Relaxed point defects in CuAlO2 (P63/mmc)

Each is one defect in a periodic cell, named by the atoms that it adds and removes. Nearby atoms may have rearranged, and its site needn't be the most stable one. Unless it was free, the lattice is the bulk crystal's, which may come from another functional.

Al in place of one O atom (Al37Cu36O71, charge +1), relaxed in r2SCAN:
144
Lattice="8.5348 0 0 4.2674 7.3914 0 0 0 22.5903" pbc="T T T"
Cu 7.219 2.284 0.011
Cu 4.273 2.469 0.006
Cu 10.017 2.646 0.021
Cu 8.53 4.926 0.002
Cu 5.589 5.108 0.01
Cu 7.286 7.358 0.019
Al 12.238 7.056 0.897
O 2.88 0.021 1.892
O 5.76 0.001 1.884
O 7.146 2.446 1.902
O 1.453 2.498 1.895
O 4.292 2.486 1.877
O 8.557 4.948 1.871
O 5.684 4.978 1.902
O 11.411 5.002 1.883
Al 5.715 3.308 2.816
Al 8.555 3.308 2.837
Al 7.136 5.766 2.837
Al 4.288 0.85 2.861
Al 1.475 0.859 2.882
Al 2.874 3.301 2.861
Al 9.958 5.757 2.882
Al 7.121 0.858 3.033
Al 4.298 5.749 3.043
O 2.877 1.669 3.815
O 5.688 1.673 3.827
O 8.582 1.655 3.819
O 4.286 4.099 3.831
O 7.131 4.124 3.79
O 9.983 4.125 3.803
O 5.72 6.616 3.822
O 8.556 6.595 3.803
O 11.368 6.571 3.892
Cu 2.867 1.659 5.687
Cu 5.679 1.67 5.696
Cu 8.575 1.665 5.693
Cu 4.281 4.09 5.699
Cu 7.125 4.118 5.671
Cu 9.971 4.119 5.682
Cu 5.727 6.599 5.695
Cu 8.547 6.583 5.682
Cu 11.356 6.565 5.742
O 2.849 1.648 7.533
O 5.694 1.647 7.539
O 8.539 1.646 7.536
O 4.271 4.112 7.54
O 7.116 4.111 7.524
O 9.962 4.112 7.532
O 5.692 6.576 7.538
O 8.54 6.576 7.532
O 11.383 6.575 7.566
Al 1.426 0.827 8.509
Al 4.271 0.827 8.508
Al 7.117 0.829 8.517
Al 2.848 3.289 8.508
Al 5.694 3.29 8.506
Al 8.539 3.29 8.501
Al 4.273 5.753 8.518
Al 7.116 5.754 8.501
Al 9.959 5.753 8.516
O 2.85 0.005 9.45
O 1.426 2.47 9.45
O 8.536 4.931 9.448
O 0.007 0.007 9.458
O 5.689 0.007 9.457
O 4.271 2.469 9.453
O 7.116 2.473 9.451
O 2.849 4.927 9.458
O 5.697 4.931 9.452
Cu 0.001 0.001 11.313
Cu 5.682 0 11.315
Cu 4.266 2.463 11.314
Cu 7.11 2.469 11.313
Cu 9.956 2.466 11.311
Cu 2.841 4.92 11.316
Cu 5.693 4.923 11.313
Cu 8.531 4.925 11.312
Cu 7.114 7.389 11.311
O 4.259 2.456 13.166
O 7.101 2.459 13.162
O 9.949 2.457 13.16
O 5.683 4.915 13.163
O 8.525 4.919 13.164
O 11.369 4.916 13.163
O 7.106 7.382 13.161
O 9.945 7.383 13.163
O 12.794 7.383 13.156
Al 2.837 1.635 14.115
Al 5.68 1.635 14.118
Al 8.526 1.635 14.108
Al 4.259 4.096 14.118
Al 7.102 4.097 14.119
Al 9.948 4.097 14.117
Al 5.681 6.561 14.109
Al 8.525 6.562 14.117
Al 11.37 6.562 14.107
O 1.413 0.812 15.06
O 4.258 0.813 15.078
O 7.104 0.812 15.059
O 2.835 3.276 15.078
O 5.681 3.276 15.085
O 8.526 3.275 15.073
O 4.258 5.741 15.059
O 7.102 5.741 15.073
O 9.948 5.74 15.071
Cu 1.445 0.826 16.897
Cu 4.247 0.808 16.933
Cu 7.05 0.819 16.894
Cu 2.827 3.266 16.933
Cu 5.671 3.269 16.946
Cu 8.511 3.284 16.922
Cu 4.24 5.685 16.895
Cu 7.104 5.721 16.923
Cu 9.924 5.726 16.919
O 1.447 0.829 18.743
O 7.022 0.818 18.732
O 4.227 5.662 18.733
O 4.238 0.799 18.806
O 2.816 3.259 18.806
O 5.666 3.264 18.82
O 8.506 3.274 18.793
O 7.094 5.719 18.794
O 9.915 5.718 18.788
Al 8.482 1.614 19.628
Al 5.647 6.529 19.634
Al 2.83 1.626 19.736
Al 9.927 4.082 19.741
Al 8.505 6.546 19.742
Al 11.344 6.542 19.681
Al 5.661 1.622 19.751
Al 4.241 4.08 19.75
Al 7.077 4.079 19.782
O 12.763 7.36 20.458
O 4.242 2.442 20.742
O 7.102 2.418 20.723
O 9.933 2.43 20.736
O 5.65 4.931 20.724
O 8.506 4.904 20.737
O 11.347 4.904 20.71
O 7.079 7.377 20.736
O 9.927 7.364 20.712
Cu 0.822 0.5 22.056
Cu 11.36 4.904 22.569
Cu 9.927 7.385 22.571

Al in place of one O atom (Al37Cu36O71, charge +3), loosely relaxed in r2SCAN:
144
Lattice="8.5348 0 0 4.2674 7.3914 0 0 0 22.5903" pbc="T T T"
O 8.534 4.945 1.837
O 7.14 7.357 1.835
O 9.928 7.358 1.834
O 8.535 0.043 1.882
O 4.267 2.464 1.867
O 7.166 2.47 1.907
O 9.905 2.471 1.906
O 5.713 4.929 1.851
O 11.354 4.928 1.851
Al 1.52 0.825 2.648
Al 7.013 0.823 2.647
Al 4.266 5.683 2.676
Al 4.267 0.822 2.819
Al 2.85 3.284 2.835
Al 5.684 3.284 2.834
Al 8.534 3.377 2.792
Al 7.135 5.739 2.781
Al 9.932 5.74 2.779
O 2.826 1.623 3.766
O 5.709 1.623 3.766
O 4.267 4.128 3.778
O 7.107 4.128 3.794
O 9.961 4.128 3.799
O 5.622 6.61 3.805
O 8.533 6.567 3.792
O 11.444 6.609 3.799
Al 8.532 0.032 4.807
Cu 2.799 1.622 5.646
Cu 5.746 1.617 5.645
Cu 8.54 2.049 5.66
Cu 4.267 4.142 5.657
Cu 7.106 4.084 5.668
Cu 9.955 4.086 5.674
Cu 8.533 6.573 5.673
Cu 6.035 6.329 5.769
Cu 11.033 6.323 5.771
O 2.839 1.639 7.487
O 5.699 1.637 7.487
O 8.536 1.666 7.533
O 4.267 4.116 7.497
O 7.114 4.11 7.506
O 9.955 4.109 7.51
O 8.535 6.562 7.51
O 5.705 6.558 7.556
O 11.364 6.557 7.558
Al 1.422 0.831 8.508
Al 4.268 0.825 8.493
Al 7.114 0.831 8.509
Al 2.849 3.281 8.499
Al 5.688 3.282 8.497
Al 8.535 3.278 8.534
Al 4.268 5.742 8.529
Al 7.115 5.747 8.551
Al 9.955 5.747 8.554
O 0.001 0.002 9.436
O 2.854 0.01 9.44
O 5.681 0.01 9.441
O 1.436 2.47 9.442
O 4.269 2.462 9.414
O 7.101 2.47 9.441
O 2.846 4.913 9.449
O 5.69 4.913 9.448
O 8.535 4.923 9.45
Cu 0.002 0.004 11.312
Cu 2.851 0.01 11.315
Cu 5.686 0.01 11.316
Cu 1.433 2.466 11.317
Cu 4.269 2.463 11.299
Cu 7.106 2.466 11.317
Cu 2.848 4.917 11.322
Cu 5.69 4.918 11.321
Cu 8.535 4.925 11.327
O 0 -0.001 13.158
O 1.422 2.464 13.162
O 4.267 2.463 13.152
O 7.113 2.464 13.162
O 2.844 4.926 13.164
O 5.69 4.927 13.164
O 8.535 4.926 13.168
O 7.112 7.39 13.16
O 9.957 7.39 13.16
Al 2.846 1.643 14.117
Al 5.69 1.643 14.117
Al 8.536 1.641 14.119
Al 4.268 4.105 14.119
Al 7.112 4.105 14.123
Al 9.959 4.105 14.123
Al 5.689 6.571 14.119
Al 8.535 6.571 14.12
Al 11.381 6.571 14.119
O 1.424 0.822 15.076
O 4.268 0.823 15.074
O 7.113 0.822 15.075
O 2.848 3.284 15.077
O 5.689 3.284 15.077
O 8.536 3.284 15.078
O 4.269 5.749 15.075
O 9.959 5.75 15.075
O 7.113 5.75 15.074
Cu 1.421 0.822 16.924
Cu 4.265 0.824 16.923
Cu 7.111 0.822 16.924
Cu 2.845 3.281 16.927
Cu 5.687 3.281 16.927
Cu 8.533 3.281 16.926
Cu 4.266 5.747 16.922
Cu 7.109 5.747 16.92
Cu 9.957 5.747 16.921
O 1.422 0.824 18.791
O 4.267 0.825 18.788
O 7.113 0.824 18.79
O 2.845 3.283 18.794
O 5.69 3.283 18.794
O 8.535 3.283 18.792
O 4.267 5.748 18.788
O 7.111 5.747 18.784
O 9.958 5.747 18.784
Al 2.845 1.643 19.733
Al 5.689 1.643 19.733
Al 8.534 1.643 19.731
Al 4.267 4.106 19.732
Al 7.112 4.106 19.728
Al 9.957 4.106 19.728
Al 5.689 6.569 19.723
Al 8.534 6.569 19.717
Al 11.379 6.569 19.723
O 4.267 2.463 20.722
O 7.112 2.464 20.723
O 9.956 2.464 20.722
O 5.69 4.928 20.712
O 8.534 4.928 20.708
O 11.378 4.928 20.712
O 4.267 7.39 20.712
O 7.112 7.389 20.706
O 9.956 7.389 20.705
Cu 8.534 0.029 22.548
Cu 5.704 4.923 22.547
Cu 8.534 4.927 22.54
Cu 11.366 4.922 22.547
Cu 7.127 7.377 22.536
Cu 9.942 7.377 22.535
Cu 4.268 2.467 22.564
Cu 7.142 2.475 22.569
Cu 9.929 2.477 22.568

Al in place of one O atom (Al37Cu36O71, charge -1), loosely relaxed in r2SCAN:
144
Lattice="8.5348 0 0 4.2674 7.3914 0 0 0 22.5903" pbc="T T T"
O 4.231 2.507 1.744
O 8.473 0.02 1.825
O 7.054 2.468 1.804
O 9.855 2.477 1.78
O 5.623 4.933 1.819
O 8.471 4.944 1.804
O 11.32 4.937 1.816
O 7.048 7.349 1.766
O 9.901 7.377 1.79
Al 4.197 0.822 2.686
Al 8.467 3.303 2.728
Al 1.374 0.827 2.762
Al 7.033 0.832 2.755
Al 2.783 3.289 2.754
Al 5.618 3.294 2.783
Al 9.892 5.749 2.797
Al 4.211 5.753 2.804
Al 7.049 5.753 2.797
O 2.81 1.649 3.553
O 5.57 1.647 3.675
O 4.204 4.111 3.745
O 7.05 4.113 3.722
O 9.892 4.107 3.717
O 5.632 6.568 3.733
O 8.475 6.577 3.727
O 11.319 6.566 3.731
Al 8.313 1.641 5.049
Cu 3.662 1.664 5.324
Cu 5.97 1.637 5.636
Cu 7.141 3.972 5.627
Cu 4.239 4.097 5.64
Cu 9.921 4.052 5.624
Cu 8.514 6.603 5.626
Cu 5.648 6.685 5.644
Cu 11.386 6.667 5.63
Cu 1.617 1.68 6.233
O 4.282 4.101 7.525
O 7.133 4.099 7.529
O 9.978 4.101 7.541
O 8.549 6.572 7.515
O 11.404 6.569 7.527
O 5.702 1.64 7.561
O 5.707 6.573 7.557
O 2.854 1.641 7.713
O 8.595 1.634 7.713
Al 4.292 0.822 8.503
Al 7.141 0.827 8.495
Al 2.872 3.289 8.538
Al 5.711 3.28 8.484
Al 8.551 3.279 8.522
Al 4.289 5.742 8.473
Al 7.128 5.739 8.466
Al 9.976 5.748 8.467
Al 1.437 0.809 8.661
O 5.707 4.919 9.449
O 8.552 4.934 9.449
O 4.314 2.483 9.495
O 7.108 2.478 9.492
O 2.864 4.934 9.456
O 4.271 7.34 9.513
O 7.148 7.341 9.506
O 9.977 7.38 9.456
O 9.983 2.51 9.555
Cu 4.294 2.476 11.328
Cu 7.106 2.473 11.327
Cu 2.852 4.934 11.31
Cu 5.698 4.92 11.3
Cu 8.541 4.932 11.302
Cu 4.252 7.35 11.34
Cu 7.145 7.345 11.336
Cu 9.966 7.379 11.308
Cu 9.969 2.507 11.367
O 0 -0.001 13.189
O 2.844 -0.001 13.186
O 1.422 2.461 13.203
O 4.266 2.461 13.183
O 7.115 2.461 13.183
O 2.844 4.926 13.175
O 5.689 4.927 13.169
O 8.536 4.926 13.17
O 9.957 7.39 13.172
Al 2.845 1.64 14.13
Al 5.69 1.641 14.119
Al 8.534 1.641 14.132
Al 4.268 4.106 14.116
Al 7.112 4.106 14.115
Al 9.956 4.107 14.124
Al 5.69 6.567 14.123
Al 8.535 6.568 14.117
Al 11.378 6.569 14.12
O 1.422 0.816 15.089
O 4.269 0.818 15.08
O 7.109 0.819 15.083
O 2.848 3.287 15.083
O 5.69 3.286 15.076
O 8.531 3.288 15.084
O 4.267 5.745 15.08
O 7.112 5.745 15.078
O 9.956 5.749 15.079
Cu 1.403 0.813 16.93
Cu 4.252 0.814 16.923
Cu 7.091 0.814 16.926
Cu 2.829 3.289 16.926
Cu 5.674 3.286 16.921
Cu 8.514 3.287 16.928
Cu 4.249 5.742 16.926
Cu 7.094 5.74 16.924
Cu 9.939 5.745 16.925
O 1.388 0.817 18.777
O 4.237 0.817 18.771
O 7.082 0.817 18.776
O 2.812 3.286 18.774
O 5.66 3.285 18.772
O 8.502 3.283 18.778
O 4.235 5.746 18.778
O 7.08 5.744 18.776
O 9.927 5.745 18.778
Al 2.812 1.64 19.726
Al 5.66 1.64 19.728
Al 8.501 1.639 19.736
Al 4.235 4.105 19.732
Al 7.079 4.103 19.737
Al 9.925 4.104 19.736
Al 5.656 6.566 19.737
Al 8.503 6.566 19.732
Al 11.349 6.567 19.739
O 4.235 2.46 20.666
O 7.078 2.46 20.685
O 9.926 2.46 20.679
O 5.656 4.924 20.69
O 8.502 4.925 20.687
O 11.347 4.924 20.691
O 7.08 7.389 20.675
O 9.924 7.389 20.682
O 12.769 7.389 20.691
Cu 4.237 2.498 22.511
Cu 7.052 2.473 22.545
Cu 9.892 2.472 22.533
Cu 8.48 4.933 22.548
Cu 7.054 7.358 22.525
Cu 9.921 7.374 22.538
Cu 5.635 4.929 22.556
Cu 11.333 4.935 22.555
Cu 12.754 7.382 22.557

Al in place of one O atom (Al37Cu36O71, charge +2, atomic moments summing to 0.7 μB), loosely relaxed in r2SCAN:
144
Lattice="8.5348 0 0 4.2674 7.3914 0 0 0 22.5903" pbc="T T T"
O 5.715 4.919 1.831
O 8.533 4.941 1.84
O 11.35 4.917 1.828
O 7.134 7.368 1.835
O 9.927 7.37 1.829
O 8.537 0.052 1.864
O 4.266 2.463 1.862
O 7.162 2.466 1.912
O 9.908 2.466 1.913
Al 4.265 5.687 2.637
Al 1.503 0.822 2.689
Al 7.026 0.82 2.677
Al 4.265 0.822 2.813
Al 2.849 3.284 2.829
Al 5.684 3.284 2.831
Al 8.533 3.364 2.817
Al 7.128 5.743 2.778
Al 9.937 5.744 2.774
O 11.436 6.596 3.737
O 2.833 1.627 3.769
O 5.702 1.625 3.766
O 4.266 4.134 3.757
O 7.098 4.136 3.789
O 9.969 4.136 3.791
O 5.626 6.593 3.76
O 8.532 6.571 3.788
Al 4.246 7.255 4.857
Cu 2.799 1.621 5.644
Cu 5.752 1.611 5.642
Cu 8.542 1.969 5.561
Cu 4.259 4.201 5.644
Cu 7.131 4.055 5.663
Cu 9.936 4.05 5.666
Cu 8.528 6.592 5.67
Cu 6.086 6.275 5.791
Cu 10.96 6.263 5.808
O 2.843 1.645 7.486
O 5.698 1.643 7.486
O 8.538 1.675 7.499
O 4.268 4.126 7.497
O 7.115 4.119 7.506
O 9.958 4.12 7.508
O 8.538 6.57 7.514
O 5.712 6.562 7.581
O 11.362 6.566 7.595
Al 1.421 0.836 8.495
Al 4.27 0.833 8.497
Al 7.118 0.836 8.5
Al 2.851 3.289 8.494
Al 5.688 3.289 8.491
Al 8.537 3.281 8.509
Al 4.269 5.751 8.536
Al 7.114 5.755 8.561
Al 9.959 5.756 8.569
O 2.86 0.022 9.448
O 8.54 0.019 9.443
O 1.433 2.474 9.431
O 4.27 2.471 9.414
O 7.107 2.474 9.431
O 5.676 0.023 9.453
O 2.849 4.911 9.46
O 5.691 4.912 9.457
O 8.536 4.925 9.45
Cu 2.853 0.017 11.319
Cu 5.683 0.018 11.323
Cu 8.538 0.014 11.316
Cu 1.429 2.467 11.308
Cu 4.269 2.467 11.298
Cu 7.109 2.467 11.309
Cu 2.848 4.915 11.328
Cu 5.689 4.916 11.326
Cu 8.535 4.923 11.327
O 0 0.001 13.161
O 2.845 0.001 13.164
O 5.69 0 13.166
O 4.268 2.465 13.152
O 7.113 2.465 13.158
O 9.957 2.465 13.158
O 2.845 4.928 13.169
O 5.69 4.928 13.168
O 8.535 4.928 13.168
Al 2.846 1.645 14.119
Al 5.69 1.645 14.12
Al 8.535 1.644 14.12
Al 4.268 4.105 14.124
Al 7.113 4.106 14.126
Al 9.958 4.106 14.126
Al 5.69 6.572 14.124
Al 8.535 6.571 14.126
Al 11.381 6.572 14.125
O 1.423 0.824 15.075
O 4.268 0.825 15.075
O 7.113 0.824 15.075
O 2.846 3.284 15.077
O 5.69 3.284 15.077
O 8.535 3.284 15.078
O 4.268 5.75 15.076
O 9.958 5.75 15.077
O 7.113 5.75 15.076
Cu 1.423 0.827 16.927
Cu 4.267 0.828 16.926
Cu 7.113 0.827 16.927
Cu 2.845 3.282 16.928
Cu 5.69 3.282 16.928
Cu 8.535 3.282 16.929
Cu 7.112 5.75 16.924
Cu 9.957 5.75 16.924
Cu 4.268 5.751 16.924
O 1.422 0.827 18.796
O 4.267 0.828 18.795
O 7.114 0.827 18.796
O 2.845 3.284 18.797
O 5.691 3.284 18.797
O 8.535 3.285 18.798
O 9.957 5.75 18.79
O 4.268 5.752 18.79
O 7.113 5.75 18.791
Al 2.844 1.646 19.734
Al 5.691 1.646 19.734
Al 8.535 1.646 19.734
Al 4.267 4.108 19.727
Al 7.112 4.107 19.728
Al 9.958 4.107 19.728
Al 5.69 6.572 19.722
Al 8.535 6.573 19.719
Al 11.38 6.572 19.722
O 2.845 0 20.708
O 5.69 0 20.707
O 8.534 0.001 20.712
O 4.267 2.466 20.722
O 7.113 2.467 20.729
O 9.957 2.467 20.73
O 5.69 4.931 20.709
O 8.535 4.931 20.709
O 11.379 4.931 20.708
Cu 8.535 0.047 22.547
Cu 5.71 4.916 22.54
Cu 8.534 4.925 22.544
Cu 11.36 4.915 22.539
Cu 7.123 7.385 22.54
Cu 9.942 7.385 22.537
Cu 4.268 2.467 22.564
Cu 7.143 2.475 22.579
Cu 9.928 2.477 22.58

Al in place of one Cu atom (Al37Cu35O72, charge +2), loosely relaxed in r2SCAN:
144
Lattice="8.5348 0 0 4.2674 7.3914 0 0 0 22.5903" pbc="T T T"
Cu 2.793 0.012 0
Cu 1.408 2.416 0.001
Cu 7.136 2.416 0
Cu 4.267 2.466 0.003
Cu 5.66 4.984 -0.001
Cu 11.391 4.978 0
Al 4.291 7.388 0
Cu 9.999 7.382 0
O 2.837 0.006 1.848
O 5.694 0.004 1.847
O 8.533 0.002 1.792
O 1.421 2.459 1.848
O 4.266 2.467 1.847
O 7.111 2.458 1.846
O 5.682 4.935 1.847
O 8.532 4.929 1.84
O 11.383 4.935 1.847
Al 4.266 0.827 2.834
Al 2.846 3.286 2.834
Al 5.685 3.285 2.833
Al 8.533 3.289 2.829
Al 7.112 5.75 2.829
Al 9.953 5.75 2.83
Al 1.435 0.832 2.857
Al 7.096 0.831 2.852
Al 4.265 5.735 2.854
O 2.847 1.647 3.781
O 5.685 1.646 3.779
O 8.533 1.633 3.764
O 4.266 4.104 3.78
O 7.108 4.107 3.767
O 9.956 4.107 3.767
O 5.678 6.578 3.764
O 8.532 6.574 3.767
O 11.387 6.578 3.765
Cu 7.109 4.107 5.649
Cu 9.958 4.108 5.649
Cu 8.534 6.573 5.649
Cu 2.848 1.646 5.661
Cu 5.685 1.646 5.66
Cu 8.534 1.639 5.651
Cu 4.266 4.103 5.661
Cu 5.684 6.574 5.651
Cu 11.383 6.574 5.651
O 2.844 1.643 7.514
O 5.689 1.643 7.513
O 8.534 1.642 7.506
O 4.266 4.106 7.514
O 7.111 4.106 7.506
O 9.957 4.106 7.506
O 5.689 6.57 7.507
O 8.534 6.57 7.506
O 11.379 6.57 7.506
Al 1.421 0.821 8.479
Al 4.267 0.821 8.481
Al 7.113 0.821 8.479
Al 2.843 3.286 8.481
Al 5.69 3.285 8.481
Al 8.534 3.284 8.476
Al 4.267 5.75 8.479
Al 7.112 5.749 8.476
Al 9.957 5.749 8.476
O 0 0.001 9.438
O 2.844 0 9.437
O 5.69 0 9.437
O 4.267 2.464 9.44
O 7.113 2.464 9.437
O 9.956 2.464 9.437
O 5.69 4.929 9.437
O 8.535 4.928 9.433
O 11.379 4.929 9.437
Cu 0 0 11.297
Cu 2.845 0 11.297
Cu 5.69 0 11.297
Cu 1.422 2.464 11.297
Cu 4.267 2.464 11.3
Cu 7.112 2.464 11.297
Cu 2.845 4.928 11.297
Cu 5.69 4.928 11.297
Cu 8.535 4.928 11.293
O -0.001 0 13.156
O 2.844 0.001 13.156
O 5.69 0.001 13.156
O 1.422 2.463 13.156
O 4.267 2.464 13.16
O 7.111 2.463 13.156
O 2.845 4.927 13.156
O 5.688 4.927 13.156
O 8.534 4.927 13.152
Al 2.845 1.643 14.117
Al 5.69 1.643 14.118
Al 8.535 1.643 14.115
Al 4.267 4.107 14.118
Al 7.112 4.107 14.113
Al 9.957 4.107 14.113
Al 5.689 6.57 14.115
Al 8.535 6.57 14.112
Al 11.38 6.57 14.115
O 1.422 0.822 15.085
O 4.267 0.821 15.086
O 7.113 0.822 15.085
O 2.844 3.286 15.086
O 5.691 3.286 15.087
O 8.535 3.286 15.08
O 7.113 5.749 15.079
O 9.957 5.749 15.08
O 4.267 5.75 15.085
Cu 1.416 0.82 16.94
Cu 4.265 0.821 16.942
Cu 7.115 0.82 16.941
Cu 2.842 3.286 16.942
Cu 5.69 3.287 16.943
Cu 8.533 3.289 16.932
Cu 7.115 5.747 16.931
Cu 9.952 5.747 16.931
Cu 4.265 5.755 16.941
O 1.411 0.817 18.825
O 4.265 0.822 18.823
O 7.12 0.817 18.827
O 2.842 3.288 18.823
O 5.69 3.288 18.824
O 8.533 3.29 18.812
O 7.115 5.748 18.811
O 9.951 5.748 18.81
O 4.265 5.762 18.827
Al 8.533 1.659 19.737
Al 5.702 6.564 19.732
Al 11.362 6.563 19.735
Al 2.844 1.645 19.758
Al 5.686 1.645 19.76
Al 4.265 4.106 19.761
Al 7.114 4.108 19.756
Al 9.952 4.109 19.755
Al 8.533 6.568 19.755
O 2.836 -0.001 20.742
O 7.116 2.46 20.745
O 9.951 2.46 20.744
O 5.687 4.938 20.743
O 8.532 4.928 20.743
O 11.377 4.936 20.744
O 9.96 7.389 20.743
O 8.531 0.003 20.798
O 4.266 2.466 20.75
Cu 8.532 4.928 22.587

Al in place of one Cu atom (Al37Cu35O72, charge +1, atomic moments summing to 0.7 μB), relaxed in r2SCAN:
144
Lattice="8.5348 0 0 4.2674 7.3914 0 0 0 22.5903" pbc="T T T"
Cu 2.799 0.008 0.001
Cu 1.406 2.421 0.001
Cu 7.138 2.415 0.001
Cu 4.267 2.466 0.002
Cu 8.533 4.928 -0.001
Cu 5.659 4.984 0.001
Cu 11.394 4.971 0.001
Al 4.283 7.388 0
Cu 9.994 7.387 0.001
O 8.532 0.002 1.824
O 8.533 4.929 1.85
O 2.839 0.004 1.857
O 5.692 0.003 1.856
O 1.421 2.461 1.856
O 4.266 2.466 1.854
O 7.112 2.461 1.855
O 5.684 4.933 1.856
O 11.381 4.933 1.856
Al 4.266 0.825 2.833
Al 2.845 3.286 2.833
Al 5.687 3.286 2.832
Al 8.533 3.288 2.831
Al 7.112 5.75 2.831
Al 9.954 5.75 2.832
Al 1.43 0.829 2.855
Al 7.101 0.828 2.852
Al 4.265 5.74 2.853
O 2.846 1.646 3.784
O 5.686 1.646 3.783
O 8.533 1.638 3.777
O 4.266 4.105 3.783
O 7.109 4.107 3.774
O 9.956 4.107 3.775
O 5.682 6.575 3.777
O 8.533 6.573 3.775
O 11.383 6.575 3.777
Cu 2.848 1.646 5.659
Cu 5.685 1.646 5.658
Cu 8.534 1.642 5.655
Cu 4.266 4.104 5.658
Cu 7.111 4.108 5.65
Cu 9.956 4.108 5.651
Cu 5.687 6.573 5.655
Cu 8.534 6.571 5.651
Cu 11.379 6.572 5.655
O 2.844 1.643 7.511
O 5.689 1.643 7.511
O 8.534 1.642 7.509
O 4.266 4.106 7.511
O 7.111 4.106 7.506
O 9.957 4.106 7.506
O 5.689 6.571 7.509
O 8.534 6.571 7.506
O 11.379 6.57 7.509
Al 1.422 0.822 8.48
Al 4.267 0.821 8.481
Al 7.112 0.822 8.48
Al 2.844 3.285 8.481
Al 5.689 3.286 8.48
Al 8.534 3.286 8.477
Al 4.267 5.749 8.48
Al 7.112 5.749 8.477
Al 9.956 5.749 8.477
O 0 0.001 9.432
O 2.845 -0.001 9.432
O 5.689 0 9.432
O 4.267 2.464 9.434
O 7.113 2.465 9.432
O 9.956 2.465 9.432
O 5.69 4.929 9.432
O 8.534 4.928 9.429
O 11.379 4.929 9.432
Cu 0 0 11.296
Cu 2.845 0 11.296
Cu 5.689 0 11.296
Cu 1.422 2.464 11.296
Cu 4.267 2.464 11.298
Cu 7.112 2.464 11.296
Cu 2.845 4.928 11.296
Cu 5.69 4.928 11.296
Cu 8.534 4.928 11.294
O 2.844 0.001 13.16
O 5.689 0.001 13.16
O 8.534 0 13.159
O 1.422 2.464 13.16
O 4.267 2.464 13.162
O 7.111 2.464 13.16
O 2.845 4.927 13.16
O 5.688 4.927 13.16
O 8.534 4.928 13.158
Al 2.844 1.643 14.115
Al 5.689 1.643 14.115
Al 8.534 1.643 14.113
Al 4.267 4.107 14.116
Al 7.111 4.106 14.113
Al 9.957 4.106 14.112
Al 5.689 6.571 14.113
Al 8.534 6.571 14.112
Al 11.38 6.571 14.113
O 1.422 0.822 15.083
O 4.267 0.822 15.085
O 7.112 0.822 15.083
O 2.844 3.286 15.086
O 5.69 3.286 15.086
O 8.535 3.286 15.081
O 4.267 5.75 15.083
O 7.112 5.749 15.08
O 9.957 5.749 15.08
Cu 1.419 0.822 16.937
Cu 4.266 0.822 16.941
Cu 7.112 0.821 16.937
Cu 2.843 3.286 16.941
Cu 5.689 3.286 16.942
Cu 8.533 3.289 16.934
Cu 7.114 5.748 16.933
Cu 9.952 5.748 16.933
Cu 4.265 5.752 16.937
O 1.415 0.82 18.815
O 4.266 0.822 18.816
O 7.116 0.819 18.816
O 2.842 3.287 18.817
O 5.689 3.287 18.817
O 8.533 3.289 18.809
O 7.114 5.748 18.807
O 9.953 5.749 18.808
O 4.265 5.757 18.815
Al 8.533 1.654 19.738
Al 5.698 6.566 19.735
Al 11.368 6.566 19.737
Al 2.845 1.645 19.758
Al 5.687 1.645 19.76
Al 4.266 4.106 19.76
Al 7.112 4.109 19.758
Al 9.954 4.109 19.758
Al 8.533 6.569 19.757
O 2.839 0 20.735
O 4.266 2.466 20.743
O 7.114 2.462 20.736
O 9.953 2.462 20.735
O 5.687 4.934 20.736
O 8.532 4.928 20.739
O 11.378 4.933 20.736
O 9.959 7.39 20.736
O 8.532 0.002 20.767
